Relaxed surfaces of BaK7SbTe3 (Immm)

Miller indices refer to the conventional cell with roughly a = 11.6 Å, b = 11.6 Å, c = 16.4 Å. A slab's termination, or an adsorbate's site, needn't be the most stable one. Unless it was free, the lattice is the bulk crystal's, which may come from another functional.

A (101) slab (4 Ba, 28 K, 4 Sb and 12 Te atoms), relaxed in r2SCAN+rVV10:
48
Lattice="11.547 0 0 -5.7327 10.0235 0 0 0 32.344" pbc="T T F"
K 7.157 2.547 7.826
K 1.538 2.462 7.894
K 4.441 7.466 7.894
K -1.487 7.561 8.067
Te -1.431 4.116 9.058
Te 4.355 4.172 9.062
Te 1.53 9.222 9.058
Sb -4.357 9.225 9.239
K 4.371 0.881 10.256
Ba 10.077 0.853 10.259
K 1.49 5.834 10.273
K 7.22 5.792 10.256
K 4.35 4.175 12.627
K -1.413 4.201 12.67
Ba -4.27 9.175 12.669
K 1.466 9.164 12.67
Sb 10.173 0.797 13.694
Te 4.294 0.802 13.809
Te 1.471 5.845 13.805
Te 7.25 5.898 13.809
K 7.276 2.477 15.031
K 1.421 2.553 15.012
K -1.35 7.481 15.044
K 4.304 7.523 15.012
K 4.391 0.774 17.332
K 10.082 0.85 17.313
K 7.323 5.828 17.332
K 1.429 5.869 17.3
Te 1.517 2.525 18.534
Te -1.392 7.506 18.539
Te 4.376 7.453 18.534
Sb 7.186 2.53 18.65
K -1.387 4.186 19.674
Ba 4.349 4.175 19.675
K 1.492 9.149 19.674
K -4.271 9.176 19.717
K 1.44 2.446 22.088
Ba 7.281 2.474 22.085
K -1.411 7.517 22.071
K 4.406 7.559 22.088
Sb 4.436 4.125 23.105
Te -1.451 4.128 23.286
Te -4.276 9.179 23.282
Te 1.511 9.234 23.286
K 1.566 5.79 24.277
K 4.273 0.865 24.45
K 7.185 5.885 24.45
K 10.202 0.78 24.518

A (101) slab (4 Ba, 28 K, 4 Sb and 12 Te atoms), relaxed in r2SCAN+rVV10:
48
Lattice="11.547 0 0 -5.7327 10.0235 0 0 0 32.2587" pbc="T T F"
K 4.368 0.761 7.899
Ba 1.376 5.9 7.918
K 7.322 5.854 7.899
K 10.072 0.856 7.974
Te 1.439 2.63 8.949
Te 4.246 7.469 8.949
Te 7.217 2.512 9.049
Sb -1.313 7.46 8.997
K 4.398 4.147 10.237
K -1.515 4.181 10.322
K -4.248 9.162 10.271
K 1.432 9.263 10.322
K 1.498 2.519 12.53
K 4.371 7.472 12.53
K 7.162 2.544 12.555
K -1.449 7.539 12.589
Te 4.33 4.186 13.749
Te -1.433 4.117 13.825
Te 1.529 9.224 13.825
Sb -4.382 9.24 13.859
K 4.337 0.864 14.872
K 7.218 5.83 14.872
Ba 10.083 0.849 14.956
K 1.467 5.847 14.969
K 4.347 4.177 17.29
Ba -4.269 9.174 17.303
K -1.403 4.193 17.387
K 1.478 9.16 17.387
Te 4.286 0.8 18.434
Sb 10.196 0.783 18.4
Te 7.248 5.906 18.434
Te 1.485 5.837 18.51
K 7.263 2.485 19.67
K 1.443 2.551 19.728
K -1.348 7.48 19.704
K 4.316 7.504 19.728
K 4.382 0.76 21.937
K 7.33 5.842 21.937
K 10.063 0.861 21.987
K 1.416 5.877 22.021
Te -1.402 7.512 23.21
Te 1.568 2.555 23.31
Sb 7.127 2.564 23.261
Te 4.375 7.394 23.31
Ba 4.439 4.123 24.341
K -4.258 9.168 24.284
K -1.508 4.17 24.359
K 1.446 9.262 24.359

A (011) slab (4 Ba, 28 K, 4 Sb and 12 Te atoms), relaxed in r2SCAN+rVV10 with the first 24 atoms held:
48
Lattice="11.5088 0 0 5.7544 10.011 0 0 0 32.3742" pbc="T T F"
K 2.824 0.023 12.591
K 8.685 0.023 12.591
Ba 11.509 5.018 12.61
K 5.754 5.088 12.659
Te 5.754 1.646 13.829
Te 11.509 1.756 13.787
Sb 8.766 6.706 13.808
Sb 14.252 6.706 13.808
K 2.93 3.379 15.024
K 8.578 3.379 15.024
K 5.754 8.325 14.957
Ba 11.509 8.395 15.006
K 11.509 1.686 17.35
K 5.754 1.747 17.393
K 8.578 6.657 17.35
K 14.439 6.657 17.35
Te 2.877 3.353 18.533
Te 8.632 3.353 18.533
Te 11.509 8.36 18.474
Te 5.754 8.357 18.591
K 2.93 0.05 19.715
K 8.578 0.05 19.715
K 5.754 4.96 19.673
K 11.509 5.02 19.716
K 5.754 8.366 7.898
K 2.892 3.387 7.971
K 8.617 3.387 7.971
K 11.509 8.38 8.043
Te 2.87 0.06 9.02
Te 8.638 0.06 9.02
Te 5.754 5.037 9.029
Te 11.509 5.024 9.132
K 11.509 1.623 10.218
K 5.754 1.718 10.297
K 8.545 6.766 10.284
K 14.473 6.766 10.284
K 2.926 3.342 22.034
K 8.583 3.342 22.034
Ba 5.754 8.314 22.049
K 11.509 8.379 22.109
Te 5.754 5.074 23.231
Sb 2.716 0.011 23.301
Sb 8.793 0.011 23.301
Te 11.509 4.928 23.318
K 5.754 1.62 24.374
Ba 11.509 1.673 24.477
K 8.678 6.697 24.512
K 14.34 6.697 24.512

A (031) slab (6 Ba, 42 K, 6 Sb and 18 Te atoms), relaxed in r2SCAN+rVV10 with the first 24 atoms held:
72
Lattice="11.5088 0 0 5.7544 25.1681 0 0 0 26.1711" pbc="T T F"
K 2.93 1.284 11.679
K 8.578 1.284 11.679
Ba 11.509 13.875 11.659
K 5.754 13.958 11.678
Te 11.509 3.285 12.081
Sb 8.766 15.89 12.135
Sb 14.252 15.89 12.135
Te 5.754 3.326 12.19
K 2.824 5.327 12.592
K 8.685 5.327 12.592
K 5.754 17.821 12.592
Ba 11.509 17.904 12.612
K 2.824 9.238 13.518
K 8.685 9.238 13.518
K 5.754 21.845 13.544
K 11.509 21.917 13.561
Te 11.509 11.293 13.975
Te 8.631 23.834 14.015
Te 14.386 23.834 14.015
Te 5.754 11.207 14.055
K 5.754 0.583 14.468
K 11.509 0.655 14.485
K 8.578 13.262 14.512
K 14.439 13.262 14.512
K 2.898 10.501 7.936
K 8.61 10.501 7.936
Ba 5.754 23.061 7.871
K 11.509 23.127 7.934
Te 5.754 12.384 8.499
Sb 8.439 25.037 8.465
Sb 14.578 25.037 8.465
Te 11.509 12.439 8.555
K 5.754 1.648 8.818
Ba 11.509 1.823 8.86
K 8.547 14.311 8.869
K 14.471 14.311 8.869
K 8.582 18.614 9.823
K 14.435 18.614 9.823
K 5.754 6.049 9.909
K 11.509 6.1 9.866
Te 2.874 7.895 10.235
Te 8.635 7.895 10.235
Te 5.754 20.552 10.217
Te 11.509 20.477 10.338
K 11.509 9.815 10.772
K 5.754 9.883 10.82
K 8.661 22.501 10.818
K 14.356 22.501 10.818
Ba 5.754 4.624 15.384
K 11.509 4.701 15.377
K 8.538 17.19 15.384
K 14.479 17.19 15.384
Te 11.509 19.228 15.818
Sb 3.039 6.672 15.898
Sb 8.47 6.672 15.898
Te 5.754 19.268 15.905
K 8.624 21.074 16.232
K 14.393 21.074 16.232
K 11.509 8.445 16.305
Ba 5.754 8.6 16.378
K 2.856 0.31 17.216
K 8.653 0.31 17.216
K 11.509 12.868 17.226
K 5.754 12.95 17.28
Te 5.754 2.097 17.629
Te 11.509 2.096 17.64
Te 8.629 14.694 17.713
Te 14.389 14.694 17.713
K 11.509 16.613 18.184
K 2.792 4.123 18.319
K 8.717 4.123 18.319
K 5.754 16.672 18.282

A (112) slab (4 Ba, 28 K, 4 Sb and 12 Te atoms), relaxed in r2SCAN+rVV10:
48
Lattice="11.547 0 0 -0.079 16.3317 0 0 0 24.5789" pbc="T T F"
K 1.441 8.072 7.943
K 7.11 16.277 7.884
K 7.208 4.318 8.045
K 7.155 8.11 7.95
K 1.3 12.323 7.962
Ba 1.385 16.252 7.965
K 1.4 4.355 8.051
Te 4.322 6.188 8.072
Te 10.052 6.26 8.069
K 7.216 12.521 8.078
Te 4.195 14.334 8.111
Sb 10.104 14.468 8.202
Sb 1.373 1.991 10.656
Te 1.4 10.238 10.734
Te 7.244 2.056 10.761
K 10.122 8.238 10.815
Te 7.155 10.226 10.772
K 4.268 4.137 10.915
K 10.123 4.208 10.862
K 4.213 8.167 10.876
K 10.078 12.233 10.904
K 4.237 12.282 10.916
K 4.346 0.066 10.953
Ba 10.076 0.08 10.963
K 1.384 8.184 13.626
Ba 7.201 8.17 13.616
K 1.517 0.083 13.703
K 7.154 4.042 13.717
K 1.462 4.112 13.664
K 1.414 12.3 13.663
K 7.12 12.349 13.675
K 7.155 0.011 13.764
Te 10.033 6.193 13.818
Te 4.251 14.344 13.845
Te 10.043 14.355 13.807
Sb 4.357 6.259 13.923
Sb 7.094 10.113 16.377
Te 7.225 1.99 16.51
Te 1.408 2.061 16.507
K 4.33 3.895 16.528
K 10.069 3.932 16.534
Te 1.456 10.247 16.468
K 9.982 12.06 16.501
K 10.122 0.139 16.628
K 4.289 0.178 16.636
Ba 4.266 8.329 16.614
K 4.351 12.258 16.617
K 10.088 8.305 16.695

A (031) slab (6 Ba, 42 K, 6 Sb and 18 Te atoms), relaxed in r2SCAN+rVV10 with the first 28 atoms held:
72
Lattice="11.5088 0 0 5.7544 25.1681 0 0 0 28.01" pbc="T T F"
Te 11.509 3.285 12.081
Sb 8.766 15.89 12.135
Sb 14.252 15.89 12.135
Te 5.754 3.326 12.19
K 2.824 5.327 12.592
K 8.685 5.327 12.592
K 5.754 17.821 12.592
Ba 11.509 17.904 12.612
K 2.824 9.238 13.518
K 8.685 9.238 13.518
K 5.754 21.845 13.544
K 11.509 21.917 13.561
Te 11.509 11.293 13.975
Te 8.631 23.834 14.015
Te 14.386 23.834 14.015
Te 5.754 11.207 14.055
K 5.754 0.583 14.468
K 11.509 0.655 14.485
K 8.578 13.262 14.512
K 14.439 13.262 14.512
Ba 5.754 4.596 15.418
K 11.509 4.679 15.437
K 8.578 17.173 15.437
K 14.439 17.173 15.437
Te 11.509 19.174 15.84
Sb 3.011 6.611 15.894
Sb 8.497 6.611 15.894
Te 5.754 19.216 15.949
Ba 5.754 23.012 7.906
K 11.509 23.094 7.955
Sb 8.435 24.986 8.514
Sb 14.582 24.986 8.514
K 5.754 1.601 8.865
Ba 11.509 1.785 8.883
K 8.585 18.439 9.691
K 14.432 18.439 9.691
K 11.509 6.091 9.849
K 5.754 6.035 9.88
Te 5.754 20.453 10.212
Te 2.876 7.921 10.31
Te 8.632 7.921 10.31
Te 11.509 20.407 10.318
K 11.509 9.705 10.737
K 5.754 9.753 10.792
K 8.66 22.412 10.826
K 14.358 22.412 10.826
K 2.918 1.276 11.717
K 8.591 1.276 11.717
Ba 11.509 13.961 11.7
K 5.754 14.076 11.752
K 8.62 21.044 16.205
K 14.398 21.044 16.205
K 11.509 8.575 16.343
Ba 5.754 8.648 16.367
K 2.862 0.172 17.232
K 8.647 0.172 17.232
K 11.509 12.693 17.216
K 5.754 12.778 17.265
Te 5.754 1.999 17.631
Te 11.509 1.956 17.661
Te 8.624 14.673 17.807
Te 14.394 14.673 17.807
K 2.792 3.906 18.218
K 8.717 3.906 18.218
K 11.509 16.553 18.202
K 5.754 16.617 18.292
K 2.791 8.218 19.15
K 8.717 8.218 19.15
Te 5.754 10.107 19.453
Te 11.509 10.159 19.505
K 2.859 12.036 20.066
K 8.649 12.036 20.066

A (011) slab (4 Ba, 28 K, 4 Sb and 12 Te atoms), relaxed in r2SCAN+rVV10 with the first 28 atoms held:
48
Lattice="11.5088 0 0 5.7544 10.011 0 0 0 34.6998" pbc="T T F"
Sb 2.743 0 12.625
Sb 8.766 0 12.625
Te 11.509 4.951 12.646
Te 5.754 5.06 12.604
K 5.754 1.619 13.774
Ba 11.509 1.688 13.823
K 8.685 6.684 13.841
K 14.333 6.684 13.841
K 5.754 4.991 16.167
K 11.509 5.051 16.21
K 8.685 9.961 16.167
K 14.333 9.961 16.167
Te 11.509 1.654 17.291
Te 8.631 6.658 17.35
Te 14.386 6.658 17.35
Te 5.754 1.651 17.408
K 2.824 3.354 18.532
K 8.685 3.354 18.532
K 5.754 8.325 18.533
K 11.509 8.264 18.49
Ba 5.754 1.616 20.877
K 11.509 1.686 20.926
K 8.685 6.632 20.858
K 14.333 6.632 20.858
Sb 3.011 3.305 22.075
Sb 8.497 3.305 22.075
Te 5.754 8.255 22.096
Te 11.509 8.365 22.054
K 1.02 0.229 6.817
Te 2.314 3.129 8.036
Te 7.764 7.314 8.426
K 5.207 4.977 8.515
K 11.179 5.163 8.936
K 3.636 0.227 9.324
Ba 5.93 8.266 11.252
K 2.844 3.364 11.435
K 8.5 3.314 11.464
K 11.554 8.347 11.858
K 11.463 4.968 22.842
K 14.517 10.002 23.235
K 8.665 9.952 23.265
Ba 5.579 5.05 23.448
K 2.119 3.077 25.376
K 11.839 8.153 25.763
K 6.301 8.338 26.185
Te 3.745 6.002 26.273
Te 3.44 0.175 26.663
K 4.735 3.075 27.883

A (101) slab (6 Ba, 42 K, 6 Sb and 18 Te atoms), relaxed in r2SCAN+rVV10 with the first 24 atoms held:
72
Lattice="11.547 0 0 -5.7327 10.0235 0 0 0 41.7509" pbc="T T F"
K 4.387 0.78 17.322
K 10.083 0.849 17.316
K 7.315 5.828 17.322
K 1.432 5.867 17.307
Te 1.519 2.524 18.543
Te -1.395 7.507 18.524
Te 4.378 7.452 18.543
Sb 7.179 2.534 18.633
K -1.39 4.18 19.638
K 1.496 9.155 19.638
Ba 4.348 4.176 19.683
K -4.273 9.177 19.698
K 1.467 2.474 22.113
Ba 7.275 2.478 22.068
K -1.383 7.5 22.053
K 4.395 7.522 22.113
Sb 4.445 4.12 23.117
Te -1.443 4.13 23.208
Te -4.262 9.17 23.227
Te 1.513 9.226 23.208
K 4.308 0.826 24.428
K 10.191 0.787 24.444
K 1.54 5.805 24.435
K 7.236 5.874 24.428
K 7.157 2.547 7.826
K 1.538 2.462 7.894
K 4.441 7.466 7.894
K -1.487 7.561 8.067
Te -1.431 4.116 9.058
Te 4.355 4.172 9.062
Te 1.53 9.222 9.058
Sb -4.357 9.225 9.239
K 4.371 0.881 10.256
Ba 10.077 0.853 10.259
K 1.49 5.834 10.273
K 7.22 5.792 10.256
K 4.35 4.175 12.627
K -1.413 4.201 12.67
Ba -4.27 9.175 12.669
K 1.466 9.164 12.67
Sb 10.173 0.797 13.694
Te 4.294 0.802 13.809
Te 1.471 5.845 13.805
Te 7.25 5.898 13.809
K 7.276 2.477 15.031
K 1.421 2.553 15.012
K -1.35 7.481 15.044
K 4.304 7.523 15.012
K -1.344 4.101 26.739
K 4.347 4.176 26.72
K -4.306 9.196 26.707
K 1.587 9.155 26.739
Te 4.373 0.756 27.941
Te 10.152 0.809 27.946
Te 7.329 5.852 27.941
Sb 1.451 5.857 28.057
K 1.489 2.453 29.081
K 7.273 2.479 29.124
Ba -1.386 7.502 29.082
K 4.424 7.513 29.081
K 10.133 0.82 31.478
K 4.403 0.862 31.495
Ba 1.546 5.801 31.492
K 7.252 5.773 31.495
Sb -1.3 7.452 32.512
Te 1.508 2.537 32.693
Te 7.268 2.482 32.689
Te 4.36 7.455 32.693
K -4.17 9.117 33.684
K 4.466 4.107 33.925
K -1.462 4.192 33.857
K 1.45 9.212 33.857
